Relaxed structures: P4/mmm NbRu(110) on Cmme Pb2OClF(010)

7 cells of NbRu(110) on 3 of Pb2OClF(010), with [1-12] along [10-1]; the film is strained by +0.8% and −4.4% in the plane and +3.1% along its normal. The learned potential PET-MAD placed the film on the substrate, for up to three pairs of terminations. DFT then relaxed up to 6 Å on each side of the interface, with the rest of the substrate held and the rest of the film rigid, and the same atoms of each slab alone.

The interface (18 Cl, 18 F, 42 Nb, 18 O, 36 Pb and 42 Ru atoms), relaxed in r2SCAN+rVV10:
174
Lattice="5.7265 5.7346 0 -11.4531 5.7346 0 0 0 44.8" pbc="T T F"
Cl -5.722 4.505 6.928
Cl 0.005 4.505 6.928
Cl -5.722 10.239 6.928
Pb 0 1.211 8.352
Pb -8.591 4.424 8.401
Pb -2.864 4.424 8.401
Pb 2.863 4.424 8.401
Pb -5.727 6.945 8.352
Pb 0 6.945 8.352
F -4.249 2.909 9.709
F -1.478 2.906 9.712
F 1.478 2.909 9.709
O -10.004 5.78 9.686
O -7.181 5.784 9.684
O -4.278 5.78 9.686
O -1.454 5.784 9.684
O 1.449 5.78 9.686
O 4.272 5.784 9.684
F -7.204 8.641 9.712
F -4.249 8.644 9.709
F -1.477 8.641 9.712
Pb -5.73 4.495 10.97
Pb -0.003 4.495 10.97
Pb -8.593 7.03 11.018
Pb -2.867 7.03 11.018
Pb 2.86 7.03 11.018
Pb -5.73 10.23 10.97
Cl 0 1.28 12.844
Cl -8.59 4.455 12.844
Cl -2.863 4.455 12.844
Cl 2.863 4.455 12.844
Cl -5.726 7.014 12.844
Cl 0 7.014 12.844
Pb -5.726 4.463 14.658
Pb 0 4.463 14.658
Pb -8.59 7.007 14.658
Pb -2.863 7.007 14.658
Pb 2.863 7.007 14.658
Pb -5.726 10.197 14.658
F -4.295 2.867 15.961
F -1.432 2.867 15.961
F 1.432 2.867 15.961
O -10.022 5.735 15.961
O -7.158 5.735 15.961
O -4.295 5.735 15.961
O -1.432 5.735 15.961
O 1.432 5.735 15.961
O 4.295 5.735 15.961
F -7.158 8.602 15.961
F -4.295 8.602 15.961
F -1.432 8.602 15.961
Pb 0 1.272 17.264
Pb -8.59 4.463 17.264
Pb -2.863 4.463 17.264
Pb 2.863 4.463 17.264
Pb -5.726 7.007 17.264
Pb 0 7.007 17.264
Cl -5.727 4.455 19.078
Cl 0 4.455 19.078
Cl -8.59 7.014 19.078
Cl -2.863 7.014 19.078
Cl 2.863 7.014 19.078
Cl -5.726 10.19 19.078
Pb 0.042 7.004 20.847
Pb 0.02 1.271 20.932
Pb -2.843 4.446 20.878
Pb 2.895 4.433 20.889
Pb -8.608 4.474 20.887
Pb -5.734 6.962 20.901
F -4.258 2.837 22.128
F 1.442 2.893 22.145
F -1.436 8.589 22.111
F -1.415 2.888 22.189
O -7.153 5.692 22.181
O -4.271 5.708 22.225
O -1.433 5.748 22.161
O 1.48 5.742 22.162
O 4.314 5.718 22.246
F -7.132 8.583 22.18
F -4.267 8.577 22.198
O -10.029 5.722 22.257
Pb -2.881 7.017 23.437
Pb -5.737 4.334 23.463
Pb 0.024 4.547 23.47
Pb 2.934 6.931 23.51
Pb -8.576 6.973 23.534
Pb -5.71 10.144 23.554
Cl -0.006 1.849 24.784
Cl 0.015 7.208 24.757
Cl -5.713 7.071 24.896
Nb -6.969 5.299 26.451
Nb 1.993 7.205 26.545
Nb 1.659 3.663 26.557
Nb -1.844 7.796 26.556
Nb -2.781 4.589 26.708
Nb -10.954 6.048 26.66
Nb -6.444 8.778 26.693
Ru -1.29 2.507 26.816
Ru 3.721 5.255 26.791
Ru -4.274 6.68 26.808
Ru -3.585 9.816 26.815
Ru -0.402 5.521 26.908
Ru -5.219 3.556 26.975
Ru -8.607 7.151 26.972
Nb -1.559 0.975 28.942
Ru 0.866 1.767 28.94
Ru -3.136 3.098 28.934
Nb 3.064 3.458 28.895
Nb -0.441 4.027 28.884
Nb -5.118 5.124 28.885
Ru 1.798 5.697 28.888
Ru -2.402 6.079 28.916
Ru -6.475 7.318 28.946
Nb 0.076 7.417 28.917
Nb -4.063 8.203 28.873
Ru -1.655 9.178 28.933
Ru -5.685 10.297 28.911
Nb -8.686 5.583 28.964
Ru -5.186 3.558 31.13
Nb 1.449 3.735 31.119
Nb -2.795 4.586 31.071
Nb -6.983 5.393 31.14
Ru -0.384 5.582 31.146
Nb -6.262 8.729 31.125
Ru -3.699 9.634 31.143
Ru -1.149 2.509 31.178
Ru 3.824 5.25 31.162
Nb -10.848 6.142 31.165
Ru -4.43 6.67 31.157
Nb 1.943 7.116 31.177
Ru -8.534 7.397 31.16
Nb -1.819 7.757 31.174
Nb -1.573 0.886 33.359
Ru 0.88 2.114 33.363
Ru -3.21 2.933 33.363
Nb 3.336 3.344 33.359
Ru -7.3 3.753 33.363
Nb -0.754 4.163 33.359
Nb -4.845 4.983 33.359
Ru 1.699 5.391 33.363
Nb -8.935 5.802 33.359
Ru -2.392 6.21 33.363
Ru -6.482 7.029 33.363
Nb 0.064 7.44 33.359
Nb -4.027 8.259 33.359
Ru -5.664 10.306 33.363
Nb 0.47 0.479 35.617
Ru -1.162 2.524 35.572
Ru -5.253 3.343 35.572
Nb 1.288 3.756 35.617
Nb -2.802 4.575 35.617
Ru 3.746 4.982 35.572
Nb -6.893 5.395 35.617
Ru -0.344 5.801 35.572
Ru -4.434 6.62 35.572
Nb 2.106 7.033 35.617
Ru -8.525 7.439 35.572
Nb -1.984 7.852 35.617
Nb -6.075 8.671 35.617
Ru -3.616 9.897 35.572
Ru 0.885 2.114 37.659
Ru -3.205 2.933 37.659
Ru -7.295 3.753 37.659
Ru 1.704 5.391 37.659
Ru -2.387 6.21 37.659
Ru -6.477 7.03 37.659
Ru -5.659 10.306 37.659
Nb -1.575 0.885 37.874
Nb 3.334 3.343 37.874
Nb -0.757 4.162 37.874
Nb -4.847 4.981 37.874
Nb -8.937 5.801 37.874
Nb 0.062 7.439 37.874
Nb -4.029 8.258 37.874

The strained slab of P4/mmm NbRu(110) alone (42 Nb and 42 Ru atoms), relaxed in r2SCAN+rVV10:
84
Lattice="5.7265 5.7346 0 -11.4531 5.7346 0 0 0 25.6" pbc="T T F"
Nb 2.181 7.024 7.101
Nb -1.92 7.76 7.138
Nb -6.688 5.324 7.169
Nb -10.838 6.157 7.182
Nb -6.2 8.67 7.237
Nb 1.638 3.699 7.27
Nb -2.827 4.553 7.317
Ru -1.073 2.56 7.515
Ru -5.225 3.165 7.481
Ru 3.91 5.152 7.483
Ru -0.274 5.665 7.516
Ru -4.333 6.718 7.493
Ru -8.434 7.166 7.508
Ru -3.556 9.829 7.501
Nb -1.458 1.012 9.468
Ru 0.981 1.796 9.527
Ru -3.138 3.031 9.528
Nb 3.195 3.403 9.547
Nb -0.438 4.091 9.541
Nb -5.046 5.021 9.511
Ru 1.927 5.659 9.521
Ru -2.362 6.084 9.54
Ru -6.395 7.282 9.548
Nb 0.132 7.321 9.455
Nb -4.02 8.242 9.487
Ru -1.588 9.117 9.532
Ru -5.591 10.339 9.534
Nb -8.598 5.626 9.553
Ru -5.287 3.106 11.727
Nb 1.527 3.699 11.734
Nb -2.969 4.585 11.679
Ru 3.871 5.212 11.734
Nb -6.659 5.295 11.744
Nb -10.909 6.187 11.736
Nb -6.275 8.722 11.722
Ru -1.109 2.584 11.764
Ru -0.35 5.67 11.769
Ru -4.373 6.837 11.769
Nb 2.136 7.032 11.771
Ru -8.519 7.182 11.772
Nb -1.951 7.761 11.763
Ru -3.6 9.833 11.772
Nb -1.558 0.869 13.964
Ru 0.896 2.096 13.967
Ru -3.195 2.916 13.967
Ru -7.285 3.735 13.967
Nb -0.739 4.146 13.964
Nb -4.83 4.965 13.964
Ru 1.714 5.373 13.967
Nb -8.92 5.784 13.964
Ru -2.377 6.192 13.967
Ru -6.467 7.012 13.967
Nb 0.079 7.422 13.964
Nb -4.012 8.242 13.964
Nb -8.102 9.061 13.964
Ru -5.649 10.289 13.967
Ru -1.147 2.506 16.176
Ru -5.237 3.325 16.176
Nb 1.303 3.738 16.222
Nb -2.787 4.557 16.222
Ru 3.761 4.964 16.176
Nb -6.878 5.377 16.222
Ru -0.329 5.783 16.176
Nb -10.968 6.196 16.222
Ru -4.419 6.602 16.176
Nb 2.121 7.015 16.222
Ru -8.51 7.421 16.176
Nb -1.969 7.834 16.222
Nb -6.06 8.654 16.222
Ru -3.601 9.879 16.176
Ru 0.901 2.096 18.263
Ru -3.19 2.916 18.263
Ru -7.28 3.735 18.263
Ru 1.719 5.373 18.263
Ru -2.372 6.192 18.263
Ru -6.462 7.012 18.263
Ru -5.644 10.289 18.263
Nb -1.56 0.867 18.478
Nb -0.741 4.144 18.478
Nb -4.832 4.963 18.478
Nb -8.922 5.783 18.478
Nb 0.077 7.421 18.478
Nb -4.014 8.24 18.478
Nb -8.104 9.059 18.478
